Relaxed structures from a DFT study of antisite disorder in Al3Hf (I4/mmm); D022 structure, long-range order parameter 0.75, where 1 is ordered and 0 random

They can include metastable forms, forms that only their symmetry keeps from distorting, and reference structures, such as a clean host or a free molecule. Many lattices were held, and may come from another functional. Learned potentials proposed many of the starting structures, and made any amorphous part.

A periodic cell (144 Al and 48 Hf atoms), relaxed in PBEsol with the lattice free:
192
Lattice="-7.9784 7.9763 -8.6111 3.9827 11.9883 8.6382 11.979 3.9792 -8.6288" pbc="T T T"
Hf 6.069 9.947 -13.07
Al 3.99 11.93 -13.088
Hf 2.05 9.929 -12.932
Al 5.849 13.931 -12.947
Al -0.008 11.939 -12.848
Hf 7.896 13.919 -10.894
Al 2.066 7.926 -10.755
Al 6.035 7.995 -10.784
Al -3.957 10.003 -10.758
Al 0.006 9.976 -10.81
Al 4.033 9.953 -10.799
Al 7.981 10.02 -10.834
Al -1.969 11.945 -10.787
Al 2.044 11.93 -10.797
Al 5.926 11.869 -10.834
Al 3.946 13.95 -10.761
Al 2.02 15.973 -10.757
Al 5.933 16 -10.83
Al 4.009 17.918 -10.792
Al 5.978 19.867 -10.823
Al 0.063 13.936 -10.747
Hf -0.01 7.971 -8.693
Al 9.962 9.99 -8.684
Hf 0.02 11.937 -8.661
Hf 7.919 19.884 -8.65
Al 6.007 5.982 -8.624
Al 10.003 6.089 -8.582
Al -3.857 7.969 -8.647
Hf 4.014 8.002 -8.587
Hf 7.952 8.038 -8.612
Al -1.99 9.981 -8.63
Al 2.001 9.962 -8.609
Al 5.975 10.005 -8.625
Hf 3.976 11.971 -8.622
Hf 7.977 11.985 -8.623
Al 5.966 13.938 -8.606
Al 1.959 13.991 -8.573
Hf 3.992 15.93 -8.588
Hf 7.988 15.878 -8.632
Al 5.997 17.869 -8.61
Hf 4 19.77 -8.59
Al 2.017 6.002 -8.524
Al 1.928 17.869 -8.5
Hf 9.764 3.954 -6.508
Al 11.932 5.944 -6.504
Al -3.899 5.959 -6.501
Al 0.041 5.997 -6.481
Al -5.988 7.999 -6.533
Al -1.899 7.98 -6.484
Al 9.914 8.056 -6.461
Al -3.945 9.99 -6.544
Al 0.028 9.976 -6.471
Al 11.949 10.023 -6.462
Al -1.969 11.973 -6.488
Al 2.004 11.973 -6.457
Al 9.977 11.954 -6.468
Al -0.022 13.908 -6.498
Al -3.945 13.958 -6.503
Al 10.004 15.932 -6.465
Al 8.053 17.836 -6.503
Al 9.893 19.891 -6.503
Al 7.998 21.969 -6.506
Al 6.115 3.96 -6.436
Al 7.897 6.143 -6.417
Al 1.996 7.993 -6.432
Al 5.997 8.158 -6.416
Al 3.964 10 -6.419
Al 7.971 10.027 -6.438
Al 5.965 11.969 -6.445
Al 3.991 13.935 -6.412
Al 7.975 13.932 -6.428
Al 1.973 15.924 -6.429
Al 6.013 15.908 -6.429
Al 3.961 17.895 -6.37
Al 1.961 19.914 -6.411
Hf 6.062 19.893 -6.434
Hf 4.119 5.998 -6.341
Al 3.947 21.728 -6.317
Al -4.011 8.026 -4.465
Hf -2 5.98 -4.378
Al 11.975 8.01 -4.359
Hf -1.974 9.962 -4.361
Al -4.021 11.937 -4.373
Al -0.003 4.007 -4.279
Al 3.982 4.004 -4.264
Hf 9.967 6.025 -4.328
Al 0.009 7.995 -4.298
Hf 2.001 10.008 -4.253
Hf 9.966 9.974 -4.277
Al -0.031 11.966 -4.305
Al 3.975 12.018 -4.276
Al 8.018 11.971 -4.272
Al 11.973 11.968 -4.334
Hf 1.886 13.941 -4.307
Hf 6.08 13.917 -4.26
Al 9.986 13.905 -4.336
Hf -2.004 14.006 -4.342
Al -0.068 15.926 -4.294
Al 8.1 15.889 -4.306
Al 11.988 15.944 -4.295
Hf 1.773 17.898 -4.261
Hf 6.195 17.918 -4.288
Hf 10.034 17.961 -4.304
Al 8.069 19.968 -4.287
Hf 1.97 6.011 -4.209
Al 6.049 6.01 -4.193
Al 4.015 7.991 -4.209
Al 7.943 8.033 -4.23
Hf 5.968 10.036 -4.208
Hf 4.01 15.97 -4.236
Hf -2.014 17.937 -4.22
Hf 3.977 19.809 -4.148
Al -2.065 4.05 -2.167
Al -0.028 6.057 -2.163
Al -1.988 7.98 -2.178
Al -2.014 11.951 -2.18
Al -4.009 13.903 -2.189
Al -0.055 13.901 -2.154
Al 12.016 13.91 -2.191
Al 10.016 15.995 -2.158
Al 13.984 15.992 -2.244
Al 12.001 18.06 -2.187
Al 1.968 19.958 -2.153
Al -0.111 2.008 -2.097
Al 2.008 4.057 -2.112
Al 3.992 6.019 -2.1
Al 5.99 8.025 -2.106
Al 1.979 8.051 -2.102
Al -0.017 9.99 -2.125
Al 7.987 10.035 -2.096
Al 3.974 10.079 -2.093
Al 10.013 11.938 -2.093
Al 1.96 11.991 -2.114
Al 5.996 12.001 -2.09
Al 4.003 13.933 -2.149
Al 8.033 13.975 -2.087
Al -2.082 15.887 -2.12
Al 1.987 15.907 -2.149
Al 6.066 15.968 -2.138
Al 0.009 17.913 -2.117
Al 4.002 17.909 -2.119
Al 8.065 18.005 -2.122
Al 12.101 16.173 -0.208
Hf 1.98 1.985 -0.091
Al 6.022 5.996 -0.072
Al -0.01 4.148 0.003
Hf 4.061 4.054 -0.023
Al 2.069 6.074 0.028
Hf -0.023 8.002 0.035
Al 7.907 8 0.013
Al 4.067 8.066 0.02
Al -2 9.968 -0.044
Al 2.016 9.99 0.036
Al 5.986 10.056 0.045
Hf -0.02 11.971 0.046
Hf 3.973 12.043 0.037
Hf 8.002 12.017 0.044
Al -2.026 13.932 0.001
Al 13.776 13.919 0.023
Al 1.994 13.984 0.013
Al 5.989 13.988 0.041
Hf 10.193 14.079 0.037
Al 0.044 15.818 0
Hf 15.798 15.915 0.027
Hf 4.01 15.966 -0.031
Hf 7.966 16.008 0.043
Hf -1.858 17.937 0.004
Al 1.984 17.915 -0.01
Al 2.006 4.003 2.11
Al 1.979 8.017 2.141
Al 5.977 8.008 2.141
Al 0.043 9.99 2.177
Al 7.905 10.03 2.157
Al 3.988 10.077 2.177
Al 1.995 12.017 2.18
Al 5.968 12.027 2.205
Al 0.007 13.92 2.179
Al 4.011 13.984 2.196
Al 7.936 13.999 2.191
Al 2.093 15.967 2.159
Al 5.981 15.977 2.231
Hf 1.998 5.997 4.192
Al 3.961 7.987 4.286
Hf 2 9.975 4.311
Al 3.962 11.989 4.342
Hf 2.005 14.031 4.326
Hf 9.895 13.966 4.321
Al 0.016 15.972 4.254
Al 7.908 11.991 4.369
Hf 5.93 13.97 4.491
Al 3.877 9.945 6.523
Al 5.874 11.954 6.521

A periodic cell (144 Al and 48 Hf atoms), relaxed in PBEsol with the lattice free:
192
Lattice="14.0118 -1.9838 -4.3469 -1.9747 5.962 -12.9625 5.9984 13.9177 4.3125" pbc="T T T"
Hf 8.061 5.888 -15.209
Al 12.049 5.988 -15.184
Al 10.137 3.977 -15.135
Al 8.12 3.94 -12.997
Al 11.977 3.944 -12.971
Hf 6.062 5.887 -13.021
Hf 13.962 5.888 -13.003
Hf 10.056 5.98 -13.009
Al 4.044 7.918 -13.012
Al 8.02 7.937 -13.045
Al 12.022 7.994 -13.034
Al 6.113 9.922 -12.974
Al 10.014 9.956 -12.983
Hf 13.984 10.01 -13.025
Al 16.019 11.944 -13.036
Al 11.999 11.978 -12.965
Hf 2.027 5.842 -12.881
Hf -1.939 5.935 -12.924
Al 8.008 11.978 -12.944
Hf 14.055 13.965 -12.946
Al 16.027 15.958 -12.941
Al 10.024 3.991 -10.89
Al 4.098 5.94 -10.85
Al 12.018 6 -10.873
Al 6.121 7.881 -10.883
Al 10.016 7.95 -10.874
Al 13.984 7.957 -10.891
Hf 4.057 9.932 -10.945
Al 12.038 9.961 -10.877
Al 15.999 9.973 -10.883
Al 6.029 12.065 -10.854
Al 11.933 17.879 -10.867
Al 12.013 1.946 -10.801
Al 6.178 3.963 -10.841
Al 13.979 4.014 -10.788
Al 0.007 5.973 -10.787
Al 8.051 5.967 -10.833
Al 2.026 7.857 -10.77
Al 0.026 9.939 -10.791
Al 7.998 9.972 -10.835
Al 14.014 11.948 -10.848
Al 2.006 11.997 -10.81
Al 10.028 12.01 -10.813
Al 8.019 13.918 -10.829
Al 12.037 13.926 -10.821
Al 16.035 13.851 -10.819
Al 3.997 13.978 -10.832
Al 10.063 15.905 -10.809
Al 14.026 15.919 -10.82
Al 17.991 15.907 -10.81
Al 8.043 15.965 -8.752
Al 10.06 1.93 -8.658
Al 4 3.83 -8.748
Hf 8.193 3.916 -8.677
Hf 11.939 4.015 -8.704
Al 6.087 5.844 -8.675
Al 10.068 6.016 -8.742
Al 13.999 5.978 -8.674
Hf 4.112 7.866 -8.675
Hf 8.079 7.986 -8.698
Hf 12.042 7.998 -8.736
Hf 15.974 7.976 -8.746
Al 10.051 9.964 -8.671
Al 14.02 9.95 -8.705
Hf 8.029 11.908 -8.664
Hf 12.027 11.906 -8.702
Hf 16.028 11.879 -8.695
Hf 4.088 11.978 -8.725
Al 14.043 13.877 -8.701
Al 6.056 13.982 -8.677
Hf 12.102 15.924 -8.695
Al 10.067 17.842 -8.658
Al -0.08 4.069 -8.606
Al 2.043 5.872 -8.588
Hf 2.021 9.925 -8.589
Al 6.011 9.903 -8.594
Al 10.039 13.941 -8.614
Al 18.018 13.912 -8.586
Al 16.041 15.791 -8.646
Hf 3.961 15.937 -8.596
Al 5.998 17.848 -8.593
Hf 13.949 1.94 -8.49
Al 6.137 3.805 -6.749
Al 8.294 6.031 -6.642
Al 12.105 13.873 -6.553
Al 10.21 15.918 -6.575
Al 10.001 0.005 -6.453
Al 8.05 1.962 -6.451
Al 11.975 1.979 -6.463
Al 3.945 2.085 -6.534
Al 13.993 4.05 -6.495
Al 12.04 6.008 -6.523
Al 15.987 6.026 -6.51
Hf 6.028 7.747 -6.476
Al 2.062 7.86 -6.539
Al 10.129 7.996 -6.521
Al 14.012 7.991 -6.52
Al 4.051 9.926 -6.532
Al 8.045 9.882 -6.468
Al 15.992 9.93 -6.523
Al 12.057 9.962 -6.519
Al 17.98 11.844 -6.53
Al 6.029 11.908 -6.511
Al 10.042 11.94 -6.507
Al 14.027 11.889 -6.531
Al 15.998 13.822 -6.522
Al 3.982 13.877 -6.524
Hf 8 14.15 -6.517
Al 14.059 15.866 -6.535
Al 8.009 17.742 -6.486
Al 1.792 3.92 -6.443
Al 10.087 4.004 -6.444
Hf 4.034 5.567 -6.431
Al 5.834 15.94 -6.411
Hf 7.779 4.299 -4.466
Al 3.901 7.981 -4.492
Al 12.132 15.924 -4.475
Hf 14.039 2.022 -4.378
Al 8.025 7.829 -4.385
Al 15.98 7.989 -4.361
Hf 5.97 9.847 -4.365
Al 3.987 11.882 -4.386
Hf 8.037 11.936 -4.382
Al 12.01 11.952 -4.373
Hf 17.918 13.805 -4.355
Hf 10.077 14.044 -4.379
Al 7.975 0.028 -4.321
Al 12.012 -0.009 -4.339
Hf 2.092 1.959 -4.31
Hf 5.885 2.018 -4.34
Hf 10.009 2.087 -4.304
Al 12.069 3.995 -4.252
Al 16.042 4.007 -4.278
Hf 2.018 5.97 -4.284
Hf 10.146 6.001 -4.265
Hf 14.009 5.976 -4.311
Al 12.083 7.971 -4.328
Hf 10.104 9.861 -4.342
Hf 14.006 9.972 -4.321
Hf 17.997 9.959 -4.325
Al 15.984 11.88 -4.32
Hf 5.916 13.903 -4.331
Hf 14.066 13.89 -4.337
Al 7.881 15.931 -4.252
Al 5.75 6.221 -4.054
Al 4.022 4.049 -3.966
Al 5.98 -0.018 -2.169
Al 7.968 1.971 -2.232
Al 12.041 1.979 -2.198
Al 9.933 4.023 -2.171
Al 14.045 4.008 -2.167
Al 15.997 6.045 -2.172
Al 18.007 8.01 -2.164
Al 8.031 9.926 -2.226
Al 15.994 9.918 -2.175
Al 3.947 9.953 -2.197
Al 12.02 9.951 -2.165
Al 5.98 11.884 -2.198
Al 10.041 11.934 -2.22
Al 13.955 11.933 -2.158
Al 8.003 13.899 -2.189
Al 12.022 13.969 -2.213
Al 0.009 1.915 -2.116
Al 3.98 1.893 -2.077
Al 2.008 3.963 -2.093
Al 6.046 4.029 -2.099
Al 12.031 6.038 -2.104
Al 8.016 6.06 -2.123
Al 10.039 7.992 -2.136
Al 14.016 7.999 -2.14
Al 5.943 8.072 -2.068
Al 18.032 11.894 -2.137
Al 5.964 15.809 -2.124
Al 3.933 6.082 -2.022
Al 15.937 11.869 -0.068
Al 9.994 13.896 -0.058
Al 2.052 1.975 0.025
Al 4.037 3.989 -0.042
Al 6.012 6.025 -0.003
Hf 11.988 8.011 0.025
Hf 3.957 8.056 0.024
Hf 8.004 8.068 -0.028
Al 5.974 9.99 0
Al 10.005 9.96 -0.017
Al 13.976 9.956 -0.001
Hf 8.015 11.911 -0.013
Hf 11.946 11.924 -0.027
Al 6.016 13.901 -0.001
Al 9.997 11.959 2.14
Al 7.957 9.985 2.178
Al 5.996 11.925 2.178
Al 7.99 13.856 2.184

A periodic cell (144 Al and 48 Hf atoms), relaxed in PBEsol with the lattice free:
192
Lattice="-1.9916 -13.9678 -4.2968 13.9842 -2.0016 -4.2965 6.0126 -6.0124 12.9527" pbc="T T T"
Al 9.945 -15.831 -6.405
Al 7.909 -13.978 -6.393
Al 12.109 -13.973 -6.41
Hf 10.008 -12.081 -6.389
Al 12.012 -9.984 -6.395
Hf 2.028 -13.985 -4.381
Al 7.944 -15.997 -4.269
Al 12.037 -15.942 -4.26
Al -1.773 -13.866 -4.287
Hf 5.939 -13.916 -4.308
Al 3.968 -11.947 -4.349
Al 12.011 -8.009 -4.299
Hf 10.007 -14 -4.159
Al 7.995 -11.982 -4.221
Al 12.033 -11.964 -4.244
Hf 5.987 -9.979 -4.243
Hf 9.993 -9.99 -4.174
Al 8.014 -8.01 -4.244
Hf 9.972 -6.014 -4.219
Hf 12.12 -3.832 -4.233
Al 5.958 -15.972 -2.21
Al 3.959 -13.947 -2.166
Al 2.002 -11.952 -2.172
Al 4.021 -6.046 -2.152
Al 5.939 -4.047 -2.159
Al 12.002 -17.978 -2.108
Al 10.015 -16 -2.085
Al 13.968 -15.98 -2.129
Al 0.136 -13.954 -2.122
Al 7.902 -13.993 -2.129
Al 12.062 -13.956 -2.067
Al 5.885 -11.967 -2.138
Al 14.005 -11.965 -2.106
Al 0.02 -9.979 -2.106
Al 3.963 -9.981 -2.139
Al 7.968 -9.968 -2.082
Al 12.068 -9.989 -2.104
Al 1.997 -7.959 -2.145
Al 5.917 -8.012 -2.086
Al 10.092 -7.99 -2.075
Al 13.993 -8 -2.101
Al 8.026 -6.013 -2.08
Al 12.038 -5.996 -2.144
Al 10.039 -3.988 -2.126
Al 14.088 -4.006 -2.13
Al 8 -2.002 -2.096
Al 10.051 -11.891 -2.045
Hf 4.019 -15.991 -0.062
Al 6.033 -2.038 -0.078
Al 13.994 -18.017 0.028
Hf 7.94 -16.109 0.001
Hf 15.91 -15.981 0.036
Hf 0.007 -15.936 -0.014
Al 6.027 -13.969 0.016
Hf 9.89 -13.871 -0.009
Hf 0.026 -11.979 0.017
Hf 3.99 -11.948 0.025
Al 7.879 -11.875 0
Al 1.984 -9.999 0.035
Al 8.085 -7.919 0.013
Al 5.982 -6.055 -0.003
Al 2.045 -6.006 0.023
Al 10.083 -5.97 0.019
Al 14.019 -6.015 0.021
Hf 0.077 -4.085 0.033
Al 8.002 -4.09 -0.016
Hf 3.993 -4.001 -0.021
Hf 12.065 -3.935 -0.044
Al 1.992 -2.01 -0.01
Al 10.007 -18.003 0.088
Hf 12 -16.015 0.072
Al 2.017 -13.968 0.066
Al 13.965 -13.973 0.081
Hf 15.954 -11.978 0.063
Hf 12.082 -11.896 0.071
Al 10.022 -9.974 0.09
Al 5.997 -9.92 0.058
Al 14.04 -9.942 0.062
Hf 0.063 -7.962 0.054
Hf 3.94 -8.034 0.067
Hf 12.035 -8.001 0.061
Al 7.974 -14.017 2.134
Al 5.933 -11.975 2.127
Al 10.074 -11.943 2.14
Al 8.037 -9.896 2.076
Al 8.035 -6.032 2.124
Al 5.945 -4.015 2.099
Al 10.045 -4.028 2.108
Al 4.02 -1.986 2.114
Al 13.972 -19.954 2.21
Al 7.966 -18.014 2.209
Al 11.961 -18.035 2.244
Al 16.008 -18.045 2.191
Hf 2.039 -16.031 2.169
Hf 5.926 -16.009 2.215
Hf 14 -16.045 2.248
Al 10.006 -15.941 2.182
Al 12.027 -13.954 2.165
Al 3.967 -13.924 2.198
Al 15.971 -13.95 2.201
Al 1.967 -11.97 2.193
Al 14 -11.971 2.226
Al 3.948 -10.003 2.207
Al 12.053 -9.973 2.227
Al 15.968 -10.013 2.208
Al 2.006 -8.028 2.215
Al 5.964 -8.023 2.153
Al 10.097 -7.954 2.206
Al 13.941 -7.983 2.218
Al 4.001 -6.021 2.155
Al 12.039 -5.965 2.163
Al 15.943 -6.012 2.174
Al 2.053 -3.984 2.199
Al 8.057 -11.909 4.018
Hf 10.029 -13.935 4.25
Al 8.015 -8.076 4.224
Hf 6.028 -6.011 4.212
Al 16.029 -20.074 4.303
Al 8.028 -15.969 4.281
Hf 6.019 -13.85 4.287
Al 5.916 -10.116 4.294
Al 10.061 -10.067 4.272
Hf 17.961 -9.984 4.341
Al 4.037 -8.028 4.323
Al 15.958 -8.01 4.307
Hf 17.963 -6.099 4.337
Al 2.024 -6.031 4.347
Hf 10.007 -5.958 4.313
Al 3.983 -4.023 4.27
Al 7.962 -4.038 4.271
Al 11.967 -19.924 4.44
Hf 5.963 -18.054 4.365
Al 9.971 -18.001 4.363
Hf 14.044 -17.99 4.412
Hf 17.997 -18.003 4.381
Al 3.969 -15.971 4.372
Al 11.979 -15.974 4.38
Hf 14.024 -13.976 4.378
Hf 17.951 -13.989 4.372
Al 3.915 -11.977 4.386
Al 12.039 -11.987 4.359
Al 15.992 -11.983 4.385
Hf 14.021 -9.972 4.406
Al 11.956 -8.02 4.404
Hf 13.949 -6.032 4.385
Al 15.989 -16.008 4.45
Hf 8.008 -10.137 6.265
Hf 6.04 -15.898 6.449
Al 8.074 -13.874 6.412
Al 5.99 -8.017 6.404
Al 9.944 -8.021 6.405
Al 4.048 -6.025 6.435
Al 7.955 -6.015 6.433
Al 10.001 -19.959 6.458
Al 3.997 -17.957 6.482
Al 8.004 -17.969 6.458
Al 12.072 -17.919 6.529
Al 9.995 -15.914 6.455
Al 3.876 -13.971 6.507
Al 12.062 -14.007 6.506
Al 16.011 -14.016 6.545
Al 5.895 -12.092 6.548
Al 10.118 -12.07 6.52
Al 14.041 -12.009 6.538
Al 3.933 -9.985 6.505
Al 12.058 -10.024 6.546
Al 14.052 -8 6.518
Al 17.916 -7.992 6.477
Al 11.971 -6.049 6.496
Al 5.995 -4.121 6.46
Al 14.027 -15.974 6.564
Al 17.997 -12.006 6.56
Al 15.974 -10.022 6.583
Al 10.063 -10.005 8.525
Hf 7.929 -8.009 8.545
Al 10.001 -6.049 8.534
Al 6.067 -17.943 8.571
Hf 8.027 -15.95 8.62
Al 10.05 -13.992 8.645
Hf 8.013 -12.046 8.599
Al 5.97 -10.027 8.554
Al 12.054 -7.933 8.619
Al 5.963 -6.045 8.649
Al 5.973 -13.997 8.725
Hf 12.08 -12.063 8.714
Al 13.969 -10.002 8.744
Hf 15.888 -7.975 8.694
Hf 8.06 -10.021 10.728
Al 10.047 -8.001 10.698
Al 8.073 -6.06 10.736
Al 5.974 -12.016 10.802
Al 6.015 -8.042 10.778
